Relaxed surfaces of Ba7Fe7F34 (C2/m)

Miller indices refer to the conventional cell with roughly a = 17.3 Å, b = 11.6 Å, c = 7.9 Å, beta = 102.4°. A slab's termination, or an adsorbate's site, needn't be the most stable one. Unless it was free, the lattice is the bulk crystal's, which may come from another functional.

A (110) slab (14 Ba, 68 F and 14 Fe atoms, net moment 8.6 μB), relaxed in r2SCAN with the first 55 atoms held:
96
Lattice="7.6864 0 0 1.7833 10.087 0 0 0 34.9929" pbc="T T F"
F 3.402 2.3 12.329
Ba 0.011 0.004 12.481
F 0.5 2.68 12.499
F 8.955 7.408 12.455
F 6.068 7.786 12.639
F 7.17 5.382 12.869
F 5.78 1.576 13.547
F 5.047 4.069 13.62
Fe 7.53 7.038 13.743
Ba 3.553 6.233 13.93
Fe 4.151 2.408 14.111
F 3.349 8.774 14.4
F 7.895 8.787 14.4
F 3.402 0.713 14.67
F 1.103 6.095 14.829
F 2.735 3.509 14.857
Ba 7.633 3.637 14.944
F 0.5 1.012 14.96
F 6.185 6.634 15.161
F 5.047 2.567 15.835
Fe 3.722 10.037 15.784
Ba 5.921 0.072 16.596
F 3.998 6.077 16.598
F 5.081 8.875 16.685
F 2.296 1.387 16.997
F 2.454 9.376 17.067
Fe 5.622 6.916 17.167
F 7.17 2.355 17.333
F 1.103 4.44 17.27
F 6.185 4.948 17.648
Ba 3.553 3.656 17.73
F 7.262 7.735 17.723
F 4.429 1.166 18.486
Fe 7.53 3.78 18.548
F 5.081 7.193 19.166
Ba 1.842 0.084 19.374
F 1.269 2.721 19.369
F 6.743 0.233 19.475
F 2.454 7.734 19.49
F 6.068 3.032 19.652
F 3.349 5.033 19.917
F 7.895 5.038 19.929
Fe 5.321 1.324 20.214
Ba 7.705 7.586 20.391
Fe 3.722 6.787 20.578
F 6.213 9.747 20.708
F 3.689 2.154 20.777
F 4.079 8.446 21.464
F 5.185 6.035 21.699
F 1.269 1.055 21.825
Ba 1.794 3.738 21.851
F 2.283 6.414 21.87
F 6.068 1.434 22.009
F 8.953 9.116 22.239
F 7.563 5.31 22.917
F 4.668 0.404 7.927
F 7.571 0.468 7.87
F 8.102 8.075 8.199
Ba 4.038 9.951 8.733
Fe 7.935 9.834 8.891
F 4.256 7.411 9.157
F 3.336 3.647 10.013
Ba 1.701 6.46 10
F 8.338 3.974 10.077
F 6.389 9.016 10.094
F 1.684 9.08 10.093
F 6.157 1.174 10.25
F 6.703 6.285 10.251
F 1.612 1.389 10.576
Fe 5.367 7.538 10.801
Ba 5.866 3.738 11.048
Fe 1.959 3.142 11.236
F 4.348 6.011 11.413
F 3.971 8.727 11.361
F 2.157 4.77 12.187
F 6.874 7.867 22.956
Fe 7.515 0.675 23.099
Ba 5.3 10.02 23.308
Fe 5.993 6.255 23.535
F 7.867 2.434 23.761
F 3.434 2.579 23.973
F 4.542 7.387 24.05
F 2.016 4.724 24.27
F 5.154 4.669 24.279
Ba 1.892 7.344 24.283
F 2.841 9.832 24.257
F 6.104 0.305 24.469
F 7.101 6.407 25.195
Fe 3.505 3.968 25.339
Ba 7.527 3.877 25.786
F 3.853 0.125 25.944
F 3.423 5.667 26.112
Fe 5.393 1.046 26.23
F 4.944 3.023 26.311
F 2.205 3.225 26.475
F 7.034 1.531 26.891

A (11-1) slab (14 Ba, 68 F and 14 Fe atoms, net moment 10.3 μB), relaxed in r2SCAN with the first 37 atoms held:
96
Lattice="10.2434 0 0 2.6495 11.383 0 0 0 27.9384" pbc="T T F"
F 2.213 7.119 11.661
F 6.048 6.095 11.923
Fe 10.663 7.859 11.864
F 8.851 8.571 11.906
F 9.926 3.721 12.128
Ba 2.149 4.473 12.391
Fe 7.859 10.223 12.358
F 4.341 0.531 12.558
F 4.973 3.522 12.645
F 9.488 0.966 12.831
F 11.489 9.371 12.754
Fe 8.617 2.665 13.035
Ba 4.081 8.427 13
F 6.557 9.166 13.257
F 7.611 4.325 13.48
Fe 5.811 5.036 13.526
F 10.425 6.788 13.474
F 4.02 5.777 13.736
F 7.139 1.724 13.808
F 8.655 10.449 14.131
F 2.225 2.541 14.289
F 3.512 10.517 14.442
F 6.347 6.494 14.646
F 9.524 2.798 14.814
F 2.357 7.453 14.842
Ba 4.686 1.599 14.918
Ba 11.152 11.026 14.975
F 5.499 4.102 15.209
F 1.296 4.891 15.165
Fe 10.907 6.771 15.393
Fe 1.116 2.898 15.808
F 9.122 6.261 15.812
F 4.841 8.592 15.844
Ba 7.561 8.598 15.82
F 10.294 8.592 15.764
F 6.015 10.932 15.796
Fe 4.223 10.423 16.223
F 10.075 6.648 8.053
F 6.09 9.287 8.223
F 3.592 2.624 8.259
F 4.738 6.321 8.3
F 7.832 2.098 8.836
Ba 8.557 8.633 8.828
F 3.285 9.47 8.782
Ba 2.221 6.84 8.935
F 9.359 10.967 8.904
F 2.465 0.357 9.143
F 10.53 1.92 9.208
Fe 2.105 2.321 9.268
F 1.49 4.187 9.414
Ba 8.916 4.281 9.533
F 7.319 6.523 9.538
Fe 4.972 9.841 9.602
F 6.175 4.258 9.753
Fe 5.522 6.022 9.972
Ba 5.547 1.735 10.054
F 10.95 8.77 10.115
Ba 8.987 0.013 10.226
F 4.933 7.957 10.394
F 3.813 5.383 10.554
F 6.839 10.015 10.641
F 10.185 6.325 10.823
F 2.858 2.384 10.956
F 3.968 10.332 11.151
F 7.809 2.487 11.33
F 9.325 11.141 11.564
F 0.838 0.936 16.403
F 6.856 1.65 16.476
Ba 3.919 6.116 16.685
F 2.967 2.812 16.811
Ba 7.785 4.14 16.774
F 2.614 9.622 16.833
F 8.843 10.599 17.131
F 11.556 6.676 17.182
F 10.344 3.328 17.369
F 6.439 6.532 17.5
F 8.621 0.04 17.646
F 5.337 3.958 17.928
F 4.669 10.784 18.145
Fe 6.792 0.708 18.214
F 5.02 1.436 18.538
F 8.652 7.981 18.535
Fe 3.809 3.02 18.552
Ba 11.063 8.878 18.573
F 3.033 4.691 18.773
F 7.853 2.196 18.857
F 3.343 7.677 18.863
F 6.117 8.595 19.032
Ba 10.388 1.329 19.059
F 8.207 5.331 19.051
Fe 7.257 6.92 19.208
Fe 4.359 9.213 19.279
F 2.561 2.103 19.592
F 9.75 10.984 19.688
F 2.836 10.177 19.961
F 6.727 6.811 20.904

A (001) slab (14 Ba, 68 F and 14 Fe atoms, net moment 8.5 μB), relaxed in r2SCAN with the first 41 atoms held:
96
Lattice="10.2434 0 0 -3.9876 9.4353 0 0 0 30.8338" pbc="T T F"
F 0.054 1.673 12.446
F 4.736 8.734 12.446
F 1.961 3.689 12.464
F 3.621 6.193 12.464
F 4.894 3.547 13.026
F -1.429 7.739 13.131
Ba 4.824 0.842 13.172
Ba 7.358 4.664 13.172
F 7.659 1.713 13.611
F 2.348 1.227 13.853
Fe 1.046 2.615 13.876
F -0.42 3.834 13.912
F 6.039 6.795 13.853
Fe 4.254 7.454 13.876
F 2.56 8.33 13.912
Ba 0.923 6.18 14.423
F 1.915 3.752 15.143
F 3.545 6.211 15.143
F 0.251 1.614 15.357
F -1.566 6.046 15.417
Ba -2.644 8.544 15.403
F 0.077 8.524 15.417
F 4.867 8.576 15.357
F 5.393 1.459 15.635
F 7.011 3.899 15.635
Ba 7.997 1.489 16.372
Fe 4.682 0.213 16.91
F 2.89 0.877 16.926
F -0.884 3.824 16.869
Fe 7.882 5.04 16.91
F 6.573 6.432 16.926
F 2.39 8.761 16.869
F 1.282 5.941 17.183
Ba 1.57 2.997 17.621
Ba 4.107 6.823 17.621
F -3.874 9.36 17.656
F 4.031 4.119 17.77
F 5.318 1.467 18.335
F 6.975 3.965 18.335
F -1.355 5.993 18.34
F 0.208 8.351 18.34
F 4.095 2.235 8.091
F 5.873 4.85 8.051
F -2.618 7.257 8.163
F 5.049 0.138 9.213
Ba 6.44 2.62 9.2
F 8.151 4.634 9.222
Fe 6.728 6.083 9.172
F 1.67 1.826 9.35
Fe 3.381 1.122 9.409
F 5.155 7.052 9.568
F 0.193 6.642 9.848
F 8.803 0.973 10.054
Ba 0.247 3.861 10.192
F 2.715 4.964 10.233
Ba 2.783 7.69 10.184
F -1.085 9.138 10.706
F 4.069 2.314 10.826
F 5.677 4.63 10.792
F -2.61 6.654 10.886
F 6.631 0.737 11.326
Fe -0.854 7.318 11.324
F 8.187 3.037 11.358
Fe 3.853 4.293 11.62
Fe 8.478 1.167 11.918
F 0.91 7.83 12.029
F -0.499 5.543 12.076
F -0.812 2.088 18.678
Fe 0.456 6.481 18.816
F 4.094 9.167 18.866
Fe 5.106 3.463 19.205
F 0.84 4.642 19.424
Fe 9.836 0.332 19.488
F 2.2 7.003 19.54
F 1.307 1.167 19.979
F 5.033 5.433 19.978
F 3.249 3.097 20.073
F 6.373 8.048 20.237
Ba -1.518 3.795 20.497
F 6.221 2.738 20.588
F -0.236 6.513 20.637
Ba 6.257 0.036 20.772
F 8.827 1.076 20.969
F 3.714 0.666 21.259
F 4.019 7.58 21.416
Fe 2.313 2.022 21.536
F 7.435 5.809 21.485
Fe 5.683 6.64 21.582
F 0.815 3.291 21.666
Ba 2.409 5.477 21.765
Ba -1.374 7.995 22.374
F 1.235 7.74 22.533
F 1.557 0.823 22.745
F 3.184 3.117 22.739
F 4.832 5.403 22.664
F 6.393 7.667 22.971

A (021) slab (21 Ba, 102 F and 21 Fe atoms, net moment 13.9 μB), relaxed in r2SCAN with the first 48 atoms held:
144
Lattice="11.6873 0 0 1.5602 13.7473 0 0 0 28.8655" pbc="T T F"
Ba 9.363 8.883 12.422
Ba 6.437 2.32 12.911
Ba 6.185 11.892 13.005
F 2.88 12.215 12.988
F 8.262 4.987 13.059
F 11.286 10.714 13.343
F 2.381 4.341 13.443
F 4.513 9.505 13.405
F 11.012 4.247 13.492
F 11.426 7.573 13.617
F 8.75 11.283 13.579
F 4.531 0.75 13.731
F 2.584 6.964 13.679
Fe 10.385 12.35 13.706
F 0.903 1.314 13.846
F 9.032 2.469 13.813
Fe 3.831 5.528 13.822
F 7.039 9.004 13.777
Ba 1.894 9.577 13.77
F 7.776 0.186 13.892
F 5.215 6.928 14.027
F 12.072 13.383 13.975
F 5.156 4.204 14.158
Fe 9.347 4.269 14.492
Fe 2.367 13.338 14.674
Fe 5.498 8.664 14.863
F 9.696 8.741 15.197
F 9.632 5.996 15.318
F 4.332 13.285 15.383
Fe 11.021 7.407 15.537
F 5.812 10.463 15.549
F 2.247 11.621 15.514
F 7.081 12.743 15.46
Fe 4.461 0.58 15.642
Ba 1.262 3.356 15.59
F 7.806 3.932 15.577
F 10.318 12.182 15.609
F 3.431 5.37 15.73
F 12.272 5.964 15.67
F 6.103 1.658 15.764
F 12.478 8.599 15.914
F 3.838 8.673 15.865
F 3.559 2.226 16.001
F 10.328 3.424 15.95
F 6.595 7.944 16.302
F 0.279 0.707 16.375
Ba 8.649 1.048 16.354
Ba 8.404 10.611 16.444
F 11.753 4.862 8.193
F 12.184 9.353 8.19
F 1.797 1.75 8.319
Ba 13.178 13.529 8.307
Ba 10.502 7.3 8.619
F 8.822 9.267 8.603
F 6.708 12.027 8.634
F 10.916 2.267 8.661
F 5.448 3.189 8.686
Ba 8.138 2.935 8.845
F 6.166 9.295 8.83
F 6.803 0.668 8.858
Fe 0.954 3.395 8.927
F 8.541 5.542 9.074
F 3.181 8.966 9.055
F 3.698 12.687 9.093
F 9.309 0.04 9.151
Fe 7.524 10.476 9.234
Ba 4.22 0.72 9.357
F 2.798 4.103 9.396
F 5.03 6.008 9.363
F 1.156 7.111 9.571
F 9.081 11.616 9.74
Fe 1.485 9.079 9.777
Fe 4.661 4.353 10.087
F 1.787 10.989 10.329
Fe 9.311 13.427 10.293
F 11.408 8.959 10.706
F 0.615 3.455 10.821
F 6.701 4.29 10.841
F 1.918 13.685 10.769
F 9.407 3.846 10.902
Ba 4.974 8.181 10.851
F 8.132 1.514 11.019
Fe 3.246 12.237 10.996
F 4.526 2.713 11.112
Fe 8.345 5.47 11.094
F 10.072 6.527 11.149
F 7.302 10.165 11.108
F 4.485 10.822 11.127
F 7.485 7.155 11.296
F 7.615 13.523 11.285
F 4.691 13.465 11.437
F 2.291 8.46 11.475
F 4.089 5.515 11.796
F 10.472 12.827 11.776
Ba 0.914 5.886 11.904
Ba 10.706 1.761 12.017
Ba 5.484 4.037 16.911
Ba 2.236 7.007 17.461
F 10.691 7.411 17.518
Ba 4.161 11.294 17.503
F 4.411 0.08 17.559
F 0.797 4.601 17.833
F 11.701 13.249 17.901
F 7.362 5.812 18.015
F 8.74 13.209 18.071
F 10.325 2.084 18.185
F 7.508 2.726 18.222
F 4.81 6.452 18.194
F 10.336 10.195 18.242
Fe 6.511 7.485 18.269
F 6.83 11.369 18.28
F 5.473 9.104 18.423
F 2.443 9.475 18.442
Fe 11.625 0.684 18.461
F 3.373 4.087 18.479
Ba 9.861 4.702 18.517
F 8.165 8.598 18.484
F 2.743 13.043 18.503
F 1.316 2.101 18.657
Fe 7.067 13.208 19.083
Fe 10.171 8.568 19.25
Fe 1.651 3.861 19.49
F 5.72 1.255 19.653
F 1.967 5.83 19.763
F 12.07 8.571 19.758
F 9.764 6.915 19.948
F 5.553 12.608 20.004
Fe 7.264 2.447 20.088
Ba 10.719 12.296 20.057
F 11.067 0.339 20.203
F 11.655 3.938 20.244
F 6.304 7.431 20.238
Fe 2.168 9.507 20.308
F 8.589 3.643 20.521
F 5.941 3.717 20.492
F 3.849 10.374 20.453
F 8.083 12.27 20.477
F 9.418 9.668 20.626
Ba 6.575 10.116 20.564
F 8.085 0.934 20.729
Ba 4.278 5.647 20.748
F 2.706 3.617 21.018
F 12.773 10.818 20.996
F 2.885 8.008 21.122
